Relaxed point defects in BiTa2O6F (Imma)

Each is one defect in a periodic cell, named by the atoms that it adds and removes. Nearby atoms may have rearranged, and its site needn't be the most stable one. Unless it was free, the lattice is the bulk crystal's, which may come from another functional.

Bi in place of one F atom (Bi9F7O48Ta16, charge -2), loosely relaxed in r2SCAN:
80
Lattice="-7.3048 7.5104 0 -7.3048 -7.5104 0 -7.3048 0 10.4229" pbc="T T T"
Bi -7.09 -3.657 0.015
Bi -7.209 0.148 0.011
Bi -7.204 3.638 0.021
Ta -10.988 -0.167 0.083
Ta -3.685 -0.172 0.093
Bi -14.393 -0.072 0.085
O -10.974 -1.954 0.6
O -3.677 -1.961 0.597
O -5.237 -4.301 1.144
O -12.527 0.492 1.206
O -5.165 3.212 1.192
O -9.603 -4.259 1.274
O -5.169 0.491 1.257
O -9.706 3.224 1.313
O -9.725 0.476 1.403
O -2.359 0.464 1.381
F -6.936 -2.159 1.501
F -7.032 5.954 1.591
O -7.368 -5.673 1.87
O -7.384 1.875 1.975
Ta -9.164 -5.611 2.533
Ta -12.788 1.895 2.602
Ta -9.189 1.898 2.592
Ta -5.46 1.893 2.608
O -11.005 -5.601 3.414
O -11.043 1.908 3.447
O -13.267 0.474 3.833
O -13.315 3.324 3.779
O -5.973 3.305 3.849
O -5.944 0.5 3.898
O -8.891 -4.198 3.962
F -10.532 -1.82 4.001
O -16.196 0.503 4.004
O -8.881 0.521 4.033
O -8.886 3.3 3.995
F -10.546 5.678 4.005
O -14.625 -1.867 4.62
O -7.319 -1.819 4.619
Ta -7.294 -3.674 5.116
Ta -14.596 -0.02 5.119
Ta -14.553 -3.746 5.2
Bi -10.678 -3.702 5.192
Bi -17.987 0.027 5.231
Bi -10.659 0.034 5.237
Ta -7.247 0.048 5.221
Bi -10.663 3.801 5.205
O -14.607 1.91 5.67
O -7.321 1.911 5.778
F -10.531 -5.58 6.406
O -8.875 -3.231 6.37
O -16.174 -0.462 6.411
O -8.864 -0.449 6.433
F -10.521 1.93 6.427
O -8.868 4.265 6.387
O -13.274 -3.263 6.531
O -13.327 4.257 6.514
O -13.343 -0.446 6.552
O -5.97 -0.438 6.563
O -11.027 -1.828 6.97
O -11.024 5.637 6.972
Ta -16.469 -1.883 7.838
Ta -12.797 -1.821 7.789
Ta -9.166 -1.833 7.848
Ta -12.799 5.614 7.795
Bi -14.856 1.91 8.255
O -14.68 -1.868 8.528
O -14.679 5.608 8.512
O -16.913 -3.304 9.045
O -9.755 -3.261 8.987
O -17.043 -0.544 9.072
O -9.621 -0.512 9.133
O -12.387 4.25 9.105
O -12.553 -3.26 9.19
O -12.419 -0.544 9.179
O -19.869 -0.559 9.263
F -14.188 -5.641 9.365
O -18.288 1.799 9.799
O -10.967 1.801 9.823
Ta -18.3 3.588 10.308
Ta -10.969 3.594 10.312

Bi in place of one F atom (Bi9F7O48Ta16, charge -4), loosely relaxed in r2SCAN:
80
Lattice="-7.3048 7.5104 0 -7.3048 -7.5104 0 -7.3048 0 10.4229" pbc="T T T"
Ta -11.034 0.016 0.023
Ta -3.587 0.045 0.004
Ta -10.848 -3.712 0.081
Ta -3.724 -3.685 0.074
Bi -7.167 -3.565 0.119
O -3.601 -1.852 0.624
O -10.944 -1.845 0.63
O -12.53 0.512 1.232
O -2.049 0.489 1.223
O -9.452 -4.226 1.338
O -5.204 -4.231 1.266
F -7.205 5.786 1.348
O -9.71 0.514 1.38
O -9.71 3.284 1.415
F -7.065 -1.926 1.462
O -4.762 0.52 1.491
O -4.875 3.295 1.453
O -7.295 -5.533 2.066
O -7.273 1.878 2.386
Ta -9.115 -5.705 2.589
Ta -9.153 1.888 2.574
Ta -5.388 1.915 2.615
Ta -12.76 1.835 2.657
O -10.898 -5.604 3.548
O -10.958 1.875 3.484
F -10.72 -1.885 3.902
O -16.054 0.424 3.909
O -13.184 0.452 3.929
O -8.815 -4.228 4.001
O -8.841 0.429 4.003
O -5.725 0.421 4.028
O -13.161 3.269 3.956
F -10.886 5.595 3.977
O -13.002 -4.209 4.073
O -8.827 3.275 4.057
O -14.574 -1.951 4.636
O -7.274 -1.892 4.636
Bi -10.76 -3.79 5.082
Ta -14.64 -0.117 5.15
Bi -3.867 -0.063 5.239
Bi -10.713 -0.022 5.202
Ta -7.278 -0.044 5.155
Ta -14.555 3.721 5.183
Bi -10.63 3.722 5.224
Ta -14.481 -3.834 5.262
O -14.654 1.846 5.786
O -7.281 1.826 5.768
F -11.257 -5.625 6.37
O -8.812 -3.229 6.412
O -16.085 -0.561 6.427
O -5.782 -0.488 6.438
O -8.835 -0.443 6.397
O -13.275 -0.483 6.531
F -10.669 1.827 6.472
O -8.813 4.164 6.458
O -13.205 -3.316 6.591
O -13.329 4.2 6.601
O -10.999 -1.762 6.879
O -10.994 5.55 6.901
Ta -16.456 -1.917 7.822
Ta -9.186 -1.86 7.788
Ta -12.774 -1.827 7.808
Ta -12.75 5.563 7.832
Bi -15.952 1.868 8.045
O -14.64 -1.899 8.438
O -14.644 5.78 8.379
O -9.961 -3.145 8.938
O -17.218 -0.587 8.963
O -12.184 -0.496 9.076
O -12.179 4.28 9.09
O -16.73 -3.262 9.214
O -19.865 -0.519 9.224
O -9.442 -0.465 9.153
O -12.597 -3.179 9.315
F -14.435 -5.576 9.429
O -18.246 1.903 9.857
O -10.924 1.907 9.906
Bi -14.492 0.512 10.083
Bi -14.519 3.287 10.057
Bi -14.574 7.339 10.331

Bi in place of one F atom (Bi9F7O48Ta16, charge +3, atomic moments summing to 0.7 μB), loosely relaxed in r2SCAN:
80
Lattice="-7.3048 7.5104 0 -7.3048 -7.5104 0 -7.3048 0 10.4229" pbc="T T T"
Ta -10.946 0.019 0.032
Ta -3.688 0.055 0.003
Bi -6.902 3.692 0.036
Ta -10.832 3.803 0.045
Ta -10.816 -3.716 0.066
Bi -0.285 -0.03 0.089
Bi -7.535 0.05 0.143
O -3.611 -1.88 0.539
O -10.901 -1.861 0.581
F -7.29 -1.862 1.127
O -5.149 -4.242 1.215
O -2.107 0.471 1.237
F -7.29 5.472 1.178
O -9.514 -4.236 1.349
O -9.351 0.456 1.264
O -5.036 0.455 1.326
O -5.124 3.276 1.26
O -12.227 0.503 1.379
O -9.543 3.273 1.352
O -7.267 1.878 1.835
O -7.262 -5.727 1.884
Ta -5.471 1.829 2.615
Ta -12.77 1.891 2.572
Ta -9.11 -5.616 2.651
Ta -9.14 1.914 2.664
O -10.941 -5.631 3.356
O -10.935 1.862 3.424
O -8.589 -4.267 3.913
O -16.029 0.462 3.938
O -8.679 0.489 3.931
O -8.596 3.256 3.902
O -13.087 -4.248 3.988
F -11.441 -1.819 3.958
O -13.131 0.549 4.046
O -5.819 0.486 4.01
O -13.039 3.265 4.038
F -11.386 5.617 4.023
O -14.663 -1.879 4.69
O -7.346 -1.871 4.701
Bi -11.267 -3.666 5.1
Ta -7.272 -3.669 5.168
Ta -14.674 -0.075 5.157
Bi -3.994 -0.057 5.181
Bi -11.25 0.051 5.192
Ta -7.414 0.051 5.275
Ta -7.332 3.714 5.265
Bi -11.191 3.753 5.281
O -7.305 1.881 5.864
O -14.708 1.884 5.972
F -10.878 -5.584 6.439
O -13.021 -3.287 6.394
O -13.062 -0.509 6.412
O -5.782 -0.48 6.436
F -11.378 1.874 6.448
O -13.005 4.249 6.444
O -15.948 -3.249 6.558
O -8.717 -0.493 6.56
O -8.534 -3.403 6.691
O -15.93 -0.314 6.684
O -10.882 -1.967 7.034
O -10.886 5.664 7.013
Bi -16.077 1.921 7.689
Ta -16.408 -1.91 7.845
Ta -12.724 -1.853 7.813
Ta -9.106 -1.865 7.853
Ta -12.748 5.671 7.866
O -14.526 -1.945 8.547
O -14.539 5.675 8.574
O -12.223 -0.481 9.038
O -16.81 -3.246 9.148
O -19.481 -0.474 9.06
O -16.782 4.145 9.104
O -12.402 -3.307 9.164
O -16.62 -0.432 9.23
O -12.423 4.251 9.22
F -14.606 -5.708 9.274
O -9.377 -0.518 9.25
O -18.118 1.869 9.827
O -10.932 1.893 9.894
Bi -14.263 -3.742 10.291

Bi in place of one F atom (Bi9F7O48Ta16, charge -1, atomic moments summing to 0.7 μB), loosely relaxed in r2SCAN:
80
Lattice="-7.3048 7.5104 0 -7.3048 -7.5104 0 -7.3048 0 10.4229" pbc="T T T"
Ta -10.967 -0.155 0.074
Ta -3.675 -0.155 0.08
Bi -14.367 -0.041 0.06
Bi -7.113 0.016 0.083
Bi -7.095 3.777 0.067
O -3.658 -1.951 0.58
O -10.96 -1.949 0.584
O -5.213 -4.308 1.14
O -12.506 0.502 1.196
O -5.179 3.222 1.21
O -9.639 -4.268 1.286
O -5.187 0.491 1.26
O -9.634 3.244 1.28
O -9.666 0.473 1.369
O -2.381 0.47 1.381
F -6.897 -2.205 1.494
F -6.995 5.997 1.597
O -7.368 -5.664 1.842
O -7.361 1.865 1.954
Ta -9.156 -5.614 2.535
Ta -12.784 1.896 2.604
Ta -9.168 1.902 2.561
Ta -5.457 1.895 2.635
O -11 -5.605 3.426
O -11.026 1.912 3.396
O -13.259 0.479 3.838
O -13.303 3.317 3.793
O -5.936 0.495 3.909
O -5.969 3.305 3.865
O -8.886 -4.203 3.961
F -10.521 -1.836 3.99
O -16.191 0.501 3.998
O -8.873 0.519 4.016
O -8.876 3.296 3.983
F -10.527 5.679 3.992
O -14.612 -1.862 4.625
O -7.306 -1.83 4.623
Ta -7.289 -3.684 5.124
Ta -14.588 -0.009 5.127
Ta -14.571 -3.742 5.201
Bi -10.676 -3.717 5.176
Bi -17.984 0.03 5.206
Bi -10.666 0.033 5.203
Ta -7.263 0.047 5.213
Bi -10.668 3.793 5.179
O -14.609 1.907 5.682
O -7.321 1.908 5.771
F -10.488 -5.59 6.396
O -8.887 -3.219 6.364
O -16.187 -0.48 6.4
O -8.883 -0.455 6.41
F -10.538 1.922 6.396
O -8.887 4.266 6.374
O -13.326 -3.247 6.567
O -6.024 -0.458 6.595
O -13.374 -0.441 6.585
O -13.357 4.245 6.552
O -11.053 -1.815 6.988
O -11.049 5.618 6.995
Ta -16.466 -1.882 7.829
Ta -12.808 -1.829 7.792
Ta -9.167 -1.83 7.834
Ta -12.81 5.622 7.793
Bi -14.987 1.889 8.32
O -14.702 -1.898 8.576
O -14.703 5.632 8.564
O -16.977 -3.314 9.007
O -9.752 -3.261 8.971
O -17.037 -0.537 9.054
O -9.683 -0.492 9.086
O -12.539 -3.255 9.195
O -12.511 4.238 9.19
F -14.109 -5.645 9.293
O -19.855 -0.558 9.262
O -12.534 -0.532 9.252
O -18.243 1.808 9.804
O -10.998 1.808 9.824
Ta -18.274 3.604 10.316
Ta -10.966 3.608 10.317
Bi -14.368 -3.701 10.412

Bi in place of one O atom (Bi9F8O47Ta16, charge +1), loosely relaxed in r2SCAN:
80
Lattice="-7.3048 7.5104 0 -7.3048 -7.5104 0 -7.3048 0 10.4229" pbc="T T T"
Ta -10.923 -3.651 0.028
Bi -7.565 -0.075 0.323
O -11.017 -1.853 0.597
O -3.676 -1.852 0.551
Bi -7.576 7.262 0.564
O -5.324 -4.122 1.028
F -7.791 4.99 0.969
O -5.219 3.314 1.125
O -9.433 -4.226 1.23
O -5.191 0.509 1.241
F -7.535 -2.099 1.262
O -2.198 0.447 1.341
O -9.481 0.465 1.321
O -12.278 0.555 1.352
O -10.012 3.203 1.524
O -7.302 -5.611 1.867
O -7.421 1.858 1.859
Ta -12.715 2.178 2.415
Ta -5.563 2.001 2.512
Ta -9.145 -5.567 2.7
Ta -9.226 1.968 2.682
Bi -13.153 -1.21 2.968
O -11.012 -5.596 3.238
O -11.089 1.757 3.492
O -13.22 3.352 3.799
O -6.035 3.364 3.773
O -5.851 0.568 3.92
O -8.777 -4.221 4.024
O -8.817 0.536 4.027
O -16.032 0.559 3.972
O -8.821 3.29 4.035
F -11.097 5.543 4.038
F -10.245 -1.891 4.184
O -14.623 -1.793 4.625
O -7.263 -1.806 4.608
Bi -3.957 0.051 4.982
Bi -11.189 -0.002 5.079
Ta -7.164 -3.622 5.188
Ta -7.383 0.059 5.179
Ta -14.517 -3.767 5.268
Bi -10.568 -3.677 5.428
Ta -14.743 0.109 5.4
Bi -10.699 3.794 5.432
O -14.431 1.928 5.703
O -7.227 1.924 5.805
O -5.689 -0.429 6.345
F -10.839 -5.738 6.356
O -13.08 -3.217 6.399
O -13.123 -0.442 6.414
O -13.069 4.29 6.42
O -8.688 -3.278 6.487
F -10.99 1.875 6.464
O -8.722 4.293 6.482
O -16.059 -0.374 6.619
O -8.485 -0.453 6.657
O -10.85 -1.918 7.051
O -10.873 5.564 7.06
Ta -12.732 -1.853 7.807
Ta -12.709 5.768 7.75
Ta -16.382 -1.829 7.905
Ta -9.078 -1.754 7.903
O -14.552 -1.933 8.508
O -14.507 5.477 8.517
O -12.297 -3.274 9.023
O -12.268 -0.463 9.038
O -19.552 -0.458 9.057
F -14.688 1.49 9.139
O -12.31 4.249 9.052
O -16.783 -3.275 9.16
O -16.685 4.205 9.184
O -16.69 -0.523 9.309
O -9.475 -0.517 9.256
F -14.693 -5.957 9.529
O -18.208 1.904 9.825
O -10.94 1.911 9.904
Bi -14.333 3.592 9.872
Ta -10.896 -3.616 10.337
Bi -14.753 -3.934 10.375
Ta -18.271 0.131 10.384
Ta -11.053 0.099 10.416

Bi in place of one O atom (Bi9F8O47Ta16, charge +3), loosely relaxed in r2SCAN:
80
Lattice="-7.3048 7.5104 0 -7.3048 -7.5104 0 -7.3048 0 10.4229" pbc="T T T"
Ta -10.958 -3.7 0.065
Bi -7.552 -3.585 0.099
Ta -11.1 -0.008 0.134
Bi -7.562 0.153 0.141
Ta -3.681 -3.439 0.204
O -11.52 2.013 0.349
O -3.557 -1.665 0.682
O -11.059 -1.776 0.775
O -2.086 0.607 1.115
O -9.457 0.59 1.158
O -5.123 0.577 1.167
F -7.56 5.81 1.23
O -9.378 -4.13 1.284
F -7.79 -1.717 1.3
O -9.384 3.397 1.27
O -4.96 3.358 1.409
O -7.211 -5.469 1.545
O -5.229 -3.579 1.455
O -12.636 0.21 1.495
O -7.279 1.862 1.813
Ta -12.638 2.163 2.141
Ta -9.013 -5.623 2.61
Ta -5.43 1.9 2.604
Ta -9.112 1.94 2.671
Bi -13.025 -1.691 2.885
O -10.837 -5.781 3.247
O -10.981 1.779 3.17
O -15.432 0.53 3.639
O -8.622 0.465 3.801
O -13.225 2.978 3.817
O -5.97 3.274 3.871
F -10.99 -2.191 3.973
O -5.743 0.467 3.951
O -8.743 -4.323 4.056
O -8.848 3.24 4.07
F -11.115 5.469 4.082
O -7.22 -1.972 4.576
O -14.532 -1.92 4.559
Bi -11.306 -0.007 5.014
Ta -7.333 -0.124 5.103
Bi -3.952 -0.086 5.183
Ta -14.366 3.688 5.181
Ta -14.628 -0.003 5.339
Ta -14.543 -3.906 5.365
Bi -10.482 -3.883 5.468
Bi -10.679 3.787 5.478
O -14.464 1.804 5.826
O -7.276 1.789 5.77
F -11.38 1.811 6.253
O -13.033 -0.547 6.385
O -5.742 -0.505 6.377
F -10.869 -5.805 6.511
O -8.627 -3.346 6.508
O -16.036 -3.243 6.549
O -8.57 -0.554 6.499
O -16.042 -0.441 6.462
O -13.052 4.249 6.466
O -13.18 -3.34 6.562
O -10.87 -2.057 7.018
O -10.888 5.644 7.044
Ta -12.726 -1.935 7.836
Ta -9.108 -1.832 7.786
Ta -16.423 -1.738 7.918
Ta -12.757 5.662 7.856
O -14.555 -1.769 8.515
O -14.561 5.57 8.573
O -12.189 -0.456 8.984
O -19.588 -0.383 9.082
O -9.437 -0.433 9.116
O -12.235 4.353 9.147
F -15.089 -5.404 9.19
O -12.205 -3.225 9.155
O -16.882 -0.376 9.216
F -15.108 1.965 9.247
O -16.739 -3.08 9.299
O -16.772 4.293 9.265
O -10.922 2.022 9.83
Ta -11.026 0.166 10.338
Bi -7.608 0.219 10.28
Bi -14.927 3.831 10.363

Bi in place of one O atom (Bi9F8O47Ta16, charge +5), loosely relaxed in r2SCAN:
80
Lattice="-7.3048 7.5104 0 -7.3048 -7.5104 0 -7.3048 0 10.4229" pbc="T T T"
Ta -3.793 -3.732 0.026
Ta -10.945 -3.595 0.084
Ta -3.624 -0.047 0.09
Bi -7.137 -0.016 0.198
Bi -7.722 3.939 0.161
O -11.038 -1.805 0.498
O -3.736 -1.839 0.587
O -12.555 0.497 1.104
O -9.444 -4.185 1.214
F -7.201 -1.901 1.243
O -9.603 0.48 1.191
O -5.233 0.476 1.207
F -7.626 5.84 1.194
O -2.37 0.562 1.344
O -9.524 3.294 1.277
O -5.014 3.299 1.31
O -12.323 3.281 1.436
O -7.356 -5.66 1.683
O -7.34 1.826 1.874
Ta -12.879 1.836 2.549
Ta -9.198 1.794 2.546
Ta -9.117 -5.602 2.62
Ta -5.465 1.954 2.583
O -11.019 1.807 3.331
O -10.961 -5.741 3.354
O -13.006 0.262 3.846
O -8.794 0.43 3.903
O -15.74 0.676 3.937
O -5.945 3.202 3.948
F -10.661 5.678 3.895
O -8.967 -4.185 4.028
F -10.953 -1.986 4.026
O -5.841 0.497 3.974
O -13.581 2.9 4.014
O -8.841 3.163 3.987
O -14.696 -2.088 4.312
O -7.243 -1.817 4.366
Ta -14.548 -0.422 4.939
Bi -11.103 -0.041 4.957
Ta -7.39 -3.463 5.052
Bi -3.993 -0.006 5.109
Bi -10.624 3.84 5.061
Ta -7.393 0.058 5.178
Ta -7.296 3.604 5.247
Bi -10.754 -3.803 5.374
O -7.33 1.821 5.882
O -5.84 -0.593 6.339
O -13.06 -0.404 6.337
O -8.887 4.255 6.347
F -10.908 -5.772 6.427
O -8.838 -3.339 6.43
O -15.779 -0.545 6.426
F -10.823 1.882 6.42
O -13.404 -3.148 6.531
O -8.654 -0.611 6.472
O -13.4 4.132 6.51
O -10.987 5.612 6.977
O -10.992 -1.995 7.098
Ta -16.45 -1.78 7.743
Ta -12.816 5.591 7.747
Ta -12.831 -1.843 7.816
Ta -9.167 -1.845 7.861
Bi -12.446 1.952 8.085
O -14.648 -1.814 8.629
O -14.63 5.559 8.589
O -17.03 -0.407 8.924
O -12.256 4.094 8.951
F -14.588 -5.544 9.08
O -19.833 -0.51 9.09
O -9.663 -0.47 9.08
O -12.527 -0.262 9.077
O -16.747 -3.216 9.163
O -12.433 -3.162 9.161
F -14.4 1.992 9.3
O -16.787 4.259 9.276
O -11.07 1.906 9.712
O -18.371 1.956 9.799
Bi -14.874 -3.705 10.29
Bi -21.687 0.104 10.291
Ta -18.284 0.109 10.276

Bi in place of one O atom (Bi9F8O47Ta16, charge -1), loosely relaxed in r2SCAN:
80
Lattice="-7.3048 7.5104 0 -7.3048 -7.5104 0 -7.3048 0 10.4229" pbc="T T T"
Bi -14.346 -0.105 0.047
Bi -6.995 3.652 0.004
Bi -7.036 -3.888 0.079
O -10.981 -1.943 0.489
O -3.591 -1.938 0.551
O -5.162 -4.258 1.227
O -9.521 -4.226 1.235
F -6.905 -1.926 1.206
O -5.162 0.376 1.224
O -9.461 3.226 1.171
O -5.132 3.185 1.186
O -12.507 0.439 1.276
F -6.943 5.5 1.252
O -9.717 0.42 1.353
O -2.287 0.447 1.36
O -7.303 1.794 1.734
O -7.313 -5.565 1.768
Ta -9.131 1.781 2.534
Ta -9.106 -5.63 2.553
Ta -5.496 1.748 2.616
Ta -12.797 1.851 2.67
O -10.971 -5.539 3.26
O -10.984 1.981 3.294
O -6.027 3.175 3.838
O -15.892 0.623 3.935
O -8.584 0.568 3.895
O -8.802 3.241 3.902
O -8.811 -4.196 3.961
F -10.759 -1.574 4.039
O -13.157 0.476 4.006
O -13.429 3.135 3.964
O -5.776 0.486 4.056
F -10.872 5.822 4.095
O -14.63 -1.99 4.408
O -7.348 -1.743 4.39
Bi -10.783 -3.677 4.845
Ta -14.657 -0.316 5.059
Bi -10.763 3.81 5.126
Ta -7.275 -3.413 5.216
Ta -7.349 3.594 5.182
Ta -7.404 -0.032 5.339
Bi -3.888 0.016 5.488
Bi -11.164 0.025 5.561
O -7.357 1.851 5.885
O -12.827 4.386 6.104
O -9.109 -3.228 6.195
F -10.849 -5.375 6.332
O -8.897 4.27 6.327
O -16.074 -0.532 6.369
O -8.986 -0.387 6.401
O -13.321 -3.246 6.455
O -13.236 -0.451 6.464
O -5.82 -0.361 6.518
F -10.983 2.068 6.54
O -11.041 -1.723 7.027
O -11.057 5.794 7.096
Bi -15.319 2.398 7.556
Ta -8.968 -1.922 7.735
Ta -13.087 5.497 7.715
Ta -12.801 -2.009 7.816
Ta -16.53 -1.864 7.814
O -14.66 -1.791 8.489
O -9.812 -3.242 8.894
O -14.694 5.729 8.931
O -16.903 -3.319 9
O -9.571 -0.512 9.025
O -16.917 -0.473 9.079
O -12.508 4.184 9.093
F -14.302 -5.71 9.235
O -12.557 -3.347 9.181
O -12.452 -0.603 9.224
O -19.869 -0.544 9.196
F -13.64 1.709 9.179
O -18.311 1.831 9.836
O -10.905 1.809 9.846
Bi -14.241 -0.102 10.396
Ta -10.827 -0.063 10.364
Ta -18.307 -0.046 10.366
Ta -18.175 3.72 10.394
Ta -10.905 3.706 10.366

Bi in place of one O atom (Bi9F8O47Ta16, charge -3), loosely relaxed in r2SCAN:
80
Lattice="-7.3048 7.5104 0 -7.3048 -7.5104 0 -7.3048 0 10.4229" pbc="T T T"
Ta -10.99 -3.558 0.03
Ta -3.706 -3.543 0.034
Bi -14.422 0.007 0.105
O -3.651 -1.752 0.537
O -10.95 -1.74 0.513
F -7.128 -1.889 1.087
O -5.223 -4.132 1.222
O -2.168 0.539 1.224
O -12.496 0.572 1.178
O -9.625 0.574 1.172
F -7.018 5.723 1.239
O -9.499 -4.083 1.286
O -5.03 0.509 1.297
O -9.634 3.34 1.258
O -4.946 3.418 1.407
O -7.311 -5.576 1.707
O -7.33 1.875 1.89
Ta -9.146 -5.487 2.516
Ta -9.137 1.929 2.46
Ta -5.459 1.977 2.509
Ta -12.824 1.967 2.638
O -10.932 -5.686 3.207
O -11.01 1.865 3.222
O -13.354 0.531 3.828
O -8.858 0.454 3.85
F -10.607 5.371 3.838
O -16.057 0.47 3.856
O -8.51 -4.439 3.974
O -5.852 0.568 3.953
O -8.867 3.162 4.01
O -5.98 3.18 3.95
O -13.193 3.264 3.997
F -10.396 -2.221 4.133
O -14.639 -2.076 4.315
O -7.315 -1.771 4.301
Ta -14.663 -0.379 4.92
Bi -10.706 -0.307 4.936
Bi -10.725 -7.209 5.025
Ta -7.341 -3.407 5.084
Ta -7.294 0.101 5.06
Ta -7.279 3.608 5.23
Bi -10.74 3.717 5.183
O -7.38 1.829 5.875
O -8.933 -0.468 6.239
F -10.741 1.653 6.174
O -16.127 -0.611 6.252
O -8.732 -3.112 6.41
O -13.36 -0.545 6.36
O -8.882 4.21 6.378
O -6.262 -0.581 6.504
O -13.298 4.301 6.479
O -13.451 -3.239 6.609
Bi -10.49 -4.907 6.83
O -11.033 5.495 7.032
O -11.05 -1.717 7.051
F -18.8 0.641 7.23
Bi -15.063 1.834 7.576
Ta -12.818 -1.804 7.737
Ta -12.788 5.717 7.744
Ta -16.501 -1.902 7.774
Ta -9.193 -1.679 7.759
O -14.7 -1.748 8.545
O -14.706 5.645 8.544
O -17.058 -0.467 8.937
O -9.718 -3.097 9.029
O -9.588 -0.324 9.026
O -16.847 -3.228 9.11
O -12.497 -0.404 9.13
F -14.256 -5.626 9.169
O -12.549 -3.172 9.182
O -19.909 -0.485 9.223
O -12.507 4.317 9.17
O -18.305 2.014 9.752
Bi -14.683 3.749 9.848
O -10.867 2.018 9.859
F -13.366 1.973 9.966
Bi -14.489 0.094 10.074
Ta -18.31 0.18 10.285
Bi -14.458 -3.743 10.384
Ta -10.919 0.217 10.409

Bi in place of one O atom (Bi9F8O47Ta16, charge +2, atomic moments summing to 0.7 μB), loosely relaxed in r2SCAN:
80
Lattice="-7.3048 7.5104 0 -7.3048 -7.5104 0 -7.3048 0 10.4229" pbc="T T T"
Ta -3.762 0.113 0.011
Ta -10.89 -3.659 0.056
Bi -0.364 -0.163 0.29
Bi -7.587 -0.021 0.312
O -3.66 -1.833 0.545
O -11.013 -1.851 0.633
F -7.792 5.102 0.946
O -5.351 -4.049 1.022
O -9.369 -4.231 1.225
F -7.575 -2.062 1.233
O -5.182 0.522 1.242
O -5.183 3.325 1.163
O -9.475 0.49 1.317
O -2.168 0.468 1.3
O -12.278 0.533 1.416
O -10.083 3.195 1.565
O -7.232 -5.692 1.933
O -7.408 1.899 1.877
Ta -12.678 2.223 2.379
Ta -5.539 2.005 2.541
Ta -9.096 -5.59 2.688
Ta -9.221 1.967 2.699
Bi -13.116 -1.319 2.937
O -10.975 -5.622 3.23
O -11.082 1.778 3.534
O -13.199 3.361 3.792
O -5.977 3.381 3.808
O -15.969 0.519 3.943
O -5.844 0.564 3.925
O -8.77 -4.242 4.035
O -8.815 0.515 4.012
O -8.802 3.293 4.043
F -11.126 5.501 4.037
F -10.523 -1.988 4.101
O -14.581 -1.803 4.59
O -7.281 -1.826 4.605
Bi -3.968 0.012 4.982
Bi -11.21 0.018 5.085
Ta -7.39 0.027 5.17
Ta -14.447 3.859 5.189
Ta -14.513 -3.79 5.294
Bi -10.556 -3.745 5.45
Ta -14.725 0.071 5.397
Bi -10.687 3.78 5.431
O -14.382 1.896 5.665
O -7.235 1.908 5.804
O -5.701 -0.451 6.346
F -10.873 -5.787 6.379
O -13.09 -3.23 6.429
O -13.111 -0.459 6.423
O -13.068 4.285 6.432
O -8.665 -3.298 6.498
O -16.009 -3.197 6.492
F -11.08 1.86 6.452
O -8.509 -0.475 6.643
O -16.041 -0.352 6.626
O -10.847 -1.954 7.06
O -10.869 5.593 7.065
Ta -12.727 -1.857 7.809
Ta -12.701 5.754 7.767
Ta -16.389 -1.803 7.905
Ta -9.082 -1.803 7.877
O -14.548 -1.908 8.548
O -14.507 5.485 8.53
O -12.31 -3.268 9.043
O -12.21 -0.452 9.014
O -19.599 -0.453 9.09
F -14.704 1.544 9.128
O -12.295 4.255 9.079
O -16.773 -3.248 9.169
O -16.683 4.19 9.193
O -16.717 -0.501 9.309
O -9.391 -0.521 9.28
F -14.818 -5.883 9.426
O -18.256 1.907 9.864
O -10.929 1.926 9.909
Bi -14.304 3.618 9.925
Bi -14.751 -3.83 10.316
Ta -10.891 -3.605 10.343
Ta -18.299 0.126 10.411

Bi in place of one O atom (Bi9F8O47Ta16, charge +4, atomic moments summing to 0.7 μB), loosely relaxed in r2SCAN:
80
Lattice="-7.3048 7.5104 0 -7.3048 -7.5104 0 -7.3048 0 10.4229" pbc="T T T"
Ta -3.656 3.712 0.004
Bi -7.539 -3.69 0.071
Ta -3.702 -3.55 0.142
Ta -11.136 -0.087 0.239
Bi -7.646 0.039 0.155
O -11.57 1.931 0.348
O -3.539 -1.784 0.67
O -11.11 -1.885 0.809
O -9.369 3.293 1.141
O -9.382 -4.199 1.224
O -9.483 0.517 1.229
O -2.087 0.535 1.17
F -7.478 5.559 1.173
F -7.865 -1.848 1.273
O -5.074 0.486 1.254
O -5.266 -3.618 1.387
O -4.989 3.338 1.397
O -7.205 -5.524 1.548
O -12.529 0.146 1.734
O -7.265 1.806 1.811
Ta -12.634 2.154 2.159
Ta -9.026 -5.626 2.62
Ta -5.428 1.815 2.595
Bi -12.988 -2.083 2.67
Ta -9.09 1.954 2.654
O -10.948 1.958 3.175
O -10.841 -5.736 3.273
O -15.451 0.579 3.693
O -13.227 3.029 3.8
O -5.959 3.346 3.802
O -8.68 0.534 3.882
O -8.731 -4.26 4.003
F -11.133 -1.884 4.002
O -5.753 0.533 4.024
O -8.783 3.352 3.966
F -10.874 5.815 4.09
O -14.314 -1.769 4.487
O -7.228 -1.899 4.584
Ta -7.354 -0.09 5.146
Bi -11.272 0.191 5.232
Ta -14.374 3.721 5.163
Ta -14.527 -3.85 5.318
Bi -10.635 3.937 5.276
Bi -10.497 -3.753 5.378
Ta -14.651 0.032 5.376
Bi -3.961 0.068 5.376
O -14.453 1.862 5.826
O -7.273 1.884 5.765
O -13.039 -0.449 6.448
F -10.969 2.013 6.404
O -13.057 4.293 6.436
O -8.756 4.362 6.426
O -13.178 -3.286 6.52
O -8.654 -3.29 6.455
O -8.626 -0.481 6.521
O -16.061 -0.393 6.491
O -5.804 -0.442 6.462
F -10.801 -5.545 6.587
O -10.895 -1.995 7
O -10.912 5.72 7.029
Ta -12.745 -1.928 7.837
Ta -9.125 -1.823 7.772
Ta -16.455 -1.763 7.924
Ta -12.767 5.649 7.867
O -14.583 -1.771 8.495
O -14.584 5.539 8.539
O -12.197 -0.508 9.042
O -12.234 -3.27 9.106
O -12.246 4.294 9.11
F -15.12 -5.548 9.208
O -16.767 -3.166 9.226
O -9.425 -0.478 9.165
O -19.619 -0.446 9.179
F -15.252 1.773 9.167
O -16.818 4.236 9.172
O -16.903 -0.466 9.295
O -10.964 1.923 9.852
Bi -14.966 3.674 10.182
Bi -7.615 0.135 10.349
Ta -11.007 0.056 10.399
